Relaxed structures: Zr3Y on amorphous HfO2

The learned potential PET-MAD made the oxide and the electrode by melting and quenching. DFT then relaxed the atoms toward forces of 0.1 eV/Å.

A periodic stack of oxide and electrode (Hf42O84Y12Zr35), relaxed in r2SCAN:
173
Lattice="10.5 0 0 0 10.5 0 0 0 25.2296" pbc="T T T"
O 6.976 0.914 0
O 9.855 10.428 0.133
O 3.974 3.576 0.229
Hf 2.869 1.796 0.301
O 1.632 5.724 0.339
Hf 6.2 2.761 0.584
Hf 5.499 10.183 0.611
O 1.387 8.276 0.793
O 8.17 3.392 0.871
Hf 5.95 6.739 0.917
O 4.369 8.444 0.938
O 4.062 6.026 1.144
O 6.993 8.668 1.084
O 9.896 5.15 1.214
O 9.507 8.023 1.23
O 4.721 1.492 1.5
Hf 10.309 3.166 1.616
O 2.169 0.305 1.662
Hf 0.267 9.81 1.781
O 7.507 5.946 1.919
Hf 0.543 6.651 1.883
O 2.053 2.887 2.016
O 5.547 3.884 2.289
Hf 3.562 4.358 2.275
O 10.358 1.323 2.492
O 7.124 1.963 2.704
O 5.641 10.087 2.688
Hf 8.01 7.97 2.807
O 8.879 9.822 2.885
O 2.414 7.67 3.01
O 5.82 7.446 3.12
Hf 4.18 8.739 3.1
Hf 7.289 4.182 3.238
O 1.614 5.316 3.205
Hf 2.071 1.241 3.514
O 9.705 6.938 3.542
Hf 5.414 1.448 3.685
O 9.079 3.263 3.742
Hf 8.676 1.091 3.784
O 3.674 2.677 3.88
O 1.014 9.967 3.937
O 4.157 5.316 4.061
O 3.711 0.054 4.167
Hf 0.487 3.978 4.443
O 7.42 5.611 4.627
Hf 2.61 6.52 4.659
O 7.706 8.207 4.826
O 6.865 0.561 4.921
O 6.138 3.308 4.87
O 1.038 2.185 5.031
O 4.113 7.961 5.045
Hf 6 7.013 5.39
O 9.482 0.434 5.55
Hf 9.185 6.819 5.571
Hf 4.165 3.717 5.696
O 2.228 4.684 5.655
O 0.883 7.249 5.66
Hf 0.635 9.33 5.835
O 9.812 4.889 5.856
O 4.328 1.647 6.274
Hf 4.333 10.063 6.305
O 5.154 5.454 6.506
Hf 7.732 9.945 6.45
O 5.95 8.777 6.636
O 2.43 9.601 6.641
Y 7.348 4.243 6.685
O 9.352 8.593 6.718
O 7.602 6.467 6.891
Y 10.496 1.648 7.263
Y 1.072 5.364 7.442
Y 4.578 1.839 8.557
Y 4.428 5.629 8.701
Zr 9.693 9.338 8.872
Y 8.125 6.744 9.004
Y 2.429 9.372 9.047
Zr 5.925 9.34 9.156
Zr 7.787 1.154 9.264
Zr 2.072 3.361 9.834
Zr 9.607 3.874 9.807
Zr 0.748 6.224 10.334
Zr 6.763 3.906 10.389
Zr 0.093 0.948 10.653
Zr 6.129 6.799 11.227
Zr 7.918 9.425 11.558
Zr 5.553 1.576 11.742
Zr 3.148 6.938 11.753
Zr 0.635 8.656 11.855
Zr 4.753 9.444 12.14
Zr 3.892 4.024 12.19
Zr 2.313 0.874 12.332
Zr 8.891 5.679 12.267
Zr 0.832 3.771 12.378
Y 8.571 2.238 13.055
Zr 6.3 4.437 13.839
Zr 0.994 6.411 13.902
Zr 5.27 7.292 13.963
Zr 8.443 7.733 14.167
Zr 10.212 10.094 14.342
Zr 4.295 1.8 14.543
Zr 2.819 8.909 14.667
Zr 6.8 10.381 14.666
Zr 1.264 2.674 15.056
Zr 9.133 4.834 15.179
Zr 3.497 4.997 15.173
Zr 0.347 7.608 16.508
Zr 9.404 1.682 16.575
Zr 6.742 3.146 16.579
Y 6.202 6.25 16.646
Zr 1.545 0.073 16.736
Zr 8.333 9.114 16.91
Zr 5.935 0.406 17.448
Y 3.459 2.757 17.66
Y 0.362 4.364 17.846
Y 3.265 7.562 18.113
O 7.137 7.7 18.172
O 6.906 4.826 18.328
O 1.243 6.484 18.332
O 2.565 0.685 18.542
O 9.619 2.444 18.7
O 4.77 9.233 18.811
Hf 8.216 6.252 19.127
Hf 0.782 1.441 19.344
O 1.75 3.354 19.352
Hf 8.063 1.21 19.574
Hf 6.595 8.967 19.749
O 4.316 2.581 19.8
Hf 4.059 0.394 19.945
Hf 6.021 3.839 19.907
O 9.839 0.26 20.119
O 9.774 5.166 20.061
Hf 1.084 6.276 20.349
O 3.078 6.632 20.337
O 8.217 7.817 20.536
O 7.542 2.83 20.813
O 7.204 5.48 20.77
O 2.345 1.353 21.136
Hf 2.882 3.328 21.136
O 0.396 7.861 21.099
O 3.273 9.267 21.09
O 7.449 10.332 21.101
O 5.702 7.916 21.304
O 4.696 4.359 21.532
Hf 9.551 9.297 21.536
O 1.388 4.726 21.701
Hf 8.987 4.165 21.769
O 4.836 0.639 21.887
Hf 3.871 7.453 21.983
O 9.937 2.572 22.366
Hf 7.138 6.884 22.439
O 0.607 10.187 22.482
Hf 2.935 10.467 22.761
Hf 6.516 0.711 23.024
O 8.775 8.095 23.024
O 7.607 4.901 23.05
O 8.597 0.196 23.231
O 2.949 3.248 23.203
O 5.314 6.495 23.33
O 2.965 5.97 23.464
O 3.124 8.572 23.549
Hf 4.792 4.43 23.593
O 9.946 5.048 23.573
Hf 10.383 1.121 23.696
O 5.96 2.68 23.693
Hf 1.402 4.583 23.824
O 6.37 9.396 23.912
O 1.797 0.773 24.219
O 4.214 0.517 24.438
O 7.515 6.968 24.661
Hf 8.323 9.062 24.738
O 0.814 2.909 24.976
Hf 8.367 5.159 25.017
O 6.212 4.832 25.169
Hf 2.893 7.319 25.151

A periodic stack of oxide and electrode (Hf42O84Y12Zr35), relaxed in r2SCAN:
173
Lattice="10.5 0 0 0 10.5 0 0 0 25.577" pbc="T T T"
O 4.751 9.411 -0.001
Hf 1.149 3.679 0.062
Hf 1.298 0.134 0.258
O 7.342 5.538 0.289
Hf 7.394 3.398 0.417
Hf 4.734 5.677 0.39
O 9.404 7.272 0.45
O 7.332 8.953 0.42
O 3.201 7.211 0.705
O 9.787 10.197 0.693
Hf 1.058 7.063 0.941
O 5.808 1.439 1.081
Hf 4.045 2.708 1.105
Hf 7.617 7.237 1.493
O 10.242 3.552 1.686
O 5.606 7.141 1.703
O 2.69 9.853 1.687
O 2.268 3.455 1.823
Hf 9.465 1.552 1.876
Hf 4.342 8.742 1.975
O 4.703 4.503 2.055
O 0.895 0.886 2.245
O 7.645 2.893 2.377
O 0.891 5.887 2.554
O 0.528 8.346 2.563
O 8.158 0.387 3.041
O 4.349 2.169 3.086
O 7.627 5.635 3.056
Hf 6.325 1.369 3.158
O 5.43 9.961 3.151
O 8.218 8.023 3.35
Hf 0.918 3.885 3.372
Hf 1.522 9.912 3.443
O 3.654 8.177 3.795
O 9.717 2.534 3.888
Hf 4.428 4.053 4.029
Hf 10.252 7.052 4.003
Hf 8.252 3.964 4.165
O 2.625 4.905 4.368
O 6.314 3.134 4.502
O 10.031 5.065 4.483
O 5.013 5.939 4.633
Hf 6.828 6.744 4.588
O 10.388 10.32 4.631
O 2.954 0.005 4.773
O 1.475 2.47 4.834
Hf 8.296 9.742 4.772
O 6.602 0.548 5.116
O 1.304 7.744 5.088
Hf 3.076 6.733 5.238
Hf 4.787 9.632 5.223
O 9.307 8.041 5.572
O 6.619 8.522 5.591
O 7.639 5.435 5.684
Hf 10.158 1.757 5.832
O 8.365 2.858 6.029
O 4.251 3.144 5.957
Hf 2.8 1.617 6.094
O 3.992 8.196 6.422
Hf 6.157 2.177 6.506
O 9.027 0.046 6.665
O 4.639 0.62 6.696
Zr 0.24 9.062 6.738
O 1.138 0.636 6.849
Y 8.336 4.542 7.55
Zr 3.804 4.197 7.83
Zr 3.283 7.466 8.336
Y 6.858 8.267 8.285
Zr 1.462 2.095 8.728
Zr 9.123 0.075 8.865
Zr 4.332 0.965 8.925
Zr 1.014 5.205 8.994
Zr 6.163 3.192 9.525
Zr 9.991 7.699 9.838
Zr 9.456 2.805 9.987
Zr 5.177 6.048 10.092
Y 1.674 9.689 10.174
Zr 6.812 0.361 10.507
Zr 4.702 8.92 10.641
Zr 8.07 5.275 10.801
Zr 3.13 3.903 10.863
Zr 2.387 6.817 11.468
Zr 7.443 7.96 11.738
Zr 1.012 1.742 12.034
Zr 0.318 4.547 12.148
Y 4.393 1.314 12.347
Zr 9.528 10.032 12.27
Zr 8.072 2.454 12.577
Zr 5.565 5.074 12.872
Zr 10.371 7.115 13.218
Zr 1.761 9.874 13.769
Zr 6.876 10.445 13.793
Zr 8.058 5.166 13.93
Zr 2.808 5.331 14.006
Y 4.536 8.22 14.061
Zr 2.598 2.265 14.713
Zr 9.975 1.399 14.771
Zr 7.508 7.876 15.04
Y 6.188 2.907 15.47
Zr 10.105 8.914 15.489
Y 0.162 4.622 15.649
Zr 5.516 5.878 16.047
Zr 4.552 0.413 16.217
Y 2.326 7.486 16.666
Zr 1.532 0.214 16.806
Y 7.812 0.029 17.087
Y 3.163 3.551 17.566
Zr 5.411 8.337 17.643
Y 8.49 7.011 18.016
Y 9.994 2.46 18.52
O 9.109 9.087 18.737
O 1.77 7.3 18.773
O 0.743 0.488 18.957
O 8.044 1.279 19.135
O 4.015 2.308 19.236
O 3.223 5.123 19.175
Hf 0.629 8.878 19.334
Hf 5.958 1.999 19.427
Hf 1.21 5.515 19.454
Hf 5.077 5.721 19.526
O 6.359 4.067 19.629
O 1.362 3.112 19.696
O 4.865 7.821 19.71
O 10.047 6.828 19.897
Hf 2.373 1.306 19.956
O 9.53 3.952 20.121
Hf 7.875 9.921 20.142
O 5.931 0.081 20.33
O 7.291 6.125 20.867
O 2.123 9.303 20.853
Hf 4.331 9.431 20.859
Hf 7.816 4.143 21.24
O 9.998 9.143 21.19
O 7.36 8.477 21.424
O 3.696 0.813 21.454
O 6.604 2.447 21.471
O 1.562 5.141 21.48
O 4.475 5.845 21.627
Hf 9.01 7.27 21.635
Hf 0.409 3.41 21.695
O 1.338 1.577 21.781
O 9.171 2.619 22.379
O 9.373 5.313 22.419
Hf 6.074 6.905 22.477
O 4.814 8.637 22.646
O 3.836 3.416 22.704
Hf 1.01 9.076 22.671
Hf 2.945 5.309 22.949
O 6.716 4.724 22.969
O 2.295 7.34 23.074
Hf 2.883 1.636 23.205
Hf 5.726 2.967 23.164
O 10.084 7.745 23.36
O 1.407 3.469 23.534
O 7.734 7.179 23.642
O 2.554 10.121 23.719
O 10.432 10.41 23.788
O 4.874 1.165 23.862
O 7.888 10.378 23.893
Hf 9.127 1.617 24.128
O 4.76 6.588 24.143
O 7.126 2.147 24.377
Hf 9.053 5.728 24.41
Hf 3.508 8.344 24.361
O 9.036 3.775 24.816
Hf 9.074 9.011 24.813
Hf 6.248 0.218 25.066
O 3.044 4.762 25.153
O 0.512 5.589 25.199
O 1.322 8.647 25.229
O 5.382 3.718 25.33
O 2.707 1.808 25.375
O 0.198 1.865 25.432

A periodic stack of oxide and electrode (Hf42O84Y12Zr35), relaxed in r2SCAN:
173
Lattice="10.5 0 0 0 10.5 0 0 0 25.8906" pbc="T T T"
Hf 3.304 9.101 0.178
Hf 8.414 9.369 0.178
Hf 5.783 6.649 0.491
O 10.009 8.149 0.5
O 1.959 0.187 0.668
O 7.2 0.449 1.026
O 4.52 0.317 1.098
O 9.968 4.972 1.134
O 2.023 5.402 1.128
O 10.215 2.256 1.212
O 6.938 8.313 1.219
O 7.377 5.455 1.342
O 2.699 2.869 1.403
O 1.894 7.935 1.352
O 5.887 2.903 1.525
O 4.396 8.169 1.694
O 4.644 5.625 1.862
O 9.487 10.216 1.924
Hf 0.838 3.604 2.143
Hf 8.518 1.468 2.446
Hf 5.977 9.699 2.45
Hf 3.017 1.005 2.517
Hf 0.245 8.666 2.49
Hf 3.082 6.788 2.657
Hf 8.684 5.43 2.916
Hf 5.021 3.98 2.957
O 9.241 7.37 2.988
O 1.658 10.132 3.167
O 8.428 3.396 3.293
O 6.811 0.894 3.422
O 4.293 10.196 3.601
O 4.053 2.401 3.723
O 0.115 4.84 3.698
O 1.391 7.208 3.736
O 1.496 2.11 3.86
O 3.127 4.941 4.052
O 6.957 8.983 4.11
O 4.042 7.505 4.282
O 9.258 1.129 4.385
O 5.811 4.851 4.502
O 10.088 9.184 4.459
Hf 10.086 2.989 4.747
O 8.045 5.992 4.73
Hf 0.774 0.17 4.925
Hf 8.561 7.928 4.96
Hf 7.355 0.397 5.306
Hf 2.902 3.102 5.298
Hf 1.016 5.994 5.296
Hf 4.046 9.258 5.385
Hf 4.465 6.02 5.748
O 1.139 3.959 5.907
O 2.151 9.586 5.971
O 6.843 2.197 6.068
Y 7.372 4.4 6.158
O 10.115 7.079 6.165
O 5.576 10.432 6.219
O 3.285 1.426 6.313
O 8.13 9.36 6.45
O 0.47 1.449 6.468
O 4.389 3.869 6.478
O 2.577 6.276 6.527
O 5.016 7.866 6.48
Hf 5.114 1.832 7.139
Y 6.446 8.716 7.839
Y 0.006 3.226 7.859
Y 2.018 0.261 7.976
Zr 9.917 7.276 8.247
Zr 4.923 4.69 8.565
Zr 2.306 6.27 8.742
Zr 7.176 2.873 9.447
Zr 7.486 5.819 9.425
Zr 9.095 10.358 9.718
Zr 2.731 3.46 10.005
Y 4.8 0.96 10.349
Zr 10.483 5.07 10.585
Y 4.617 7.968 10.749
Zr 1.168 8.58 10.665
Zr 0.734 1.658 10.786
Zr 8.693 7.736 11.055
Zr 5.22 4.425 11.572
Zr 8.381 1.955 11.849
Zr 2.497 5.973 12.062
Zr 8.186 4.967 12.336
Zr 6.964 9.895 12.31
Zr 2.911 10.276 12.799
Zr 10.207 10.325 12.832
Zr 2.697 3.056 12.855
Zr 6.007 6.893 13.319
Zr 5.699 2.079 13.366
Zr 10.463 7.141 13.418
Zr 10.273 2.935 13.811
Zr 2.896 7.61 14.511
Zr 5.285 9.537 14.744
Zr 8.051 0.956 14.869
Zr 4.394 4.647 14.893
Zr 8.133 8.238 14.965
Zr 7.733 4.404 15.087
Zr 1.238 4.984 15.273
Zr 2.377 2.006 15.36
Y 0.423 9.799 15.804
Zr 5.41 2.004 16.133
Zr 5.979 6.842 16.398
Y 9.961 2.745 17.275
Y 3.647 10.36 17.54
Zr 3.194 3.796 17.637
Y 9.222 6.376 17.627
Zr 6.279 4.099 17.71
Y 2.985 7.032 17.944
Y 7.539 9.9 17.916
O 0.355 7.287 19.04
Hf 0.626 9.359 18.982
O 2.694 9.021 19.247
O 9.211 3.058 19.422
Hf 6.253 6.691 19.398
O 4.314 0.576 19.612
O 6.368 8.708 19.675
O 9.185 9.579 19.713
O 3.108 3.417 19.758
O 8.346 5.931 19.806
O 7.403 0.786 19.902
O 6.405 3.708 19.885
O 0.765 0.712 19.992
O 4.287 6.95 20.165
Hf 9.38 1.266 20.387
Hf 2.581 1.576 20.374
Hf 5.782 1.816 20.585
Hf 4.33 9.106 20.624
Hf 3.305 5.168 20.724
Hf 8.13 4.15 20.944
Hf 10.454 6.704 20.924
Hf 7.697 9.344 21.168
O 1.427 5.276 21.397
O 1.152 8.054 21.67
O 5.787 10.297 21.727
O 2.832 10.47 21.703
O 4.19 2.071 21.809
O 9.049 7.878 21.829
O 9.427 2.717 21.953
O 1.679 2.54 22.061
O 8.641 0.321 22.182
O 9.542 5.283 22.196
O 6.829 2.696 22.284
O 6.979 5.288 22.295
O 6.582 7.963 22.29
O 4.281 4.76 22.356
O 3.997 8.378 22.49
Hf 0.515 3.931 22.946
Hf 2.147 9.021 23.004
Hf 8.042 6.799 23.211
Hf 3.049 1.48 23.365
Hf 8.231 1.761 23.577
Hf 5.713 4.315 23.606
Hf 5.671 9.24 23.629
O 1.301 0.232 23.817
O 6.559 0.545 24.302
O 3.828 10.269 24.316
O 9.629 3.222 24.423
O 1.499 5.124 24.436
O 7.633 8.476 24.452
O 1.777 2.624 24.645
O 4.371 2.643 24.624
O 6.914 5.759 24.747
O 9.484 6.151 24.693
O 1.997 7.99 24.765
O 9.249 0.489 24.996
O 7.115 3.09 24.966
O 4.926 8.08 25.137
O 4.551 5.194 25.172
Hf 0.584 1.173 25.488
Hf 2.918 4.127 25.595
Hf 8.504 4.636 25.613
Hf 0.78 6.621 25.759
Hf 5.761 1.654 25.886
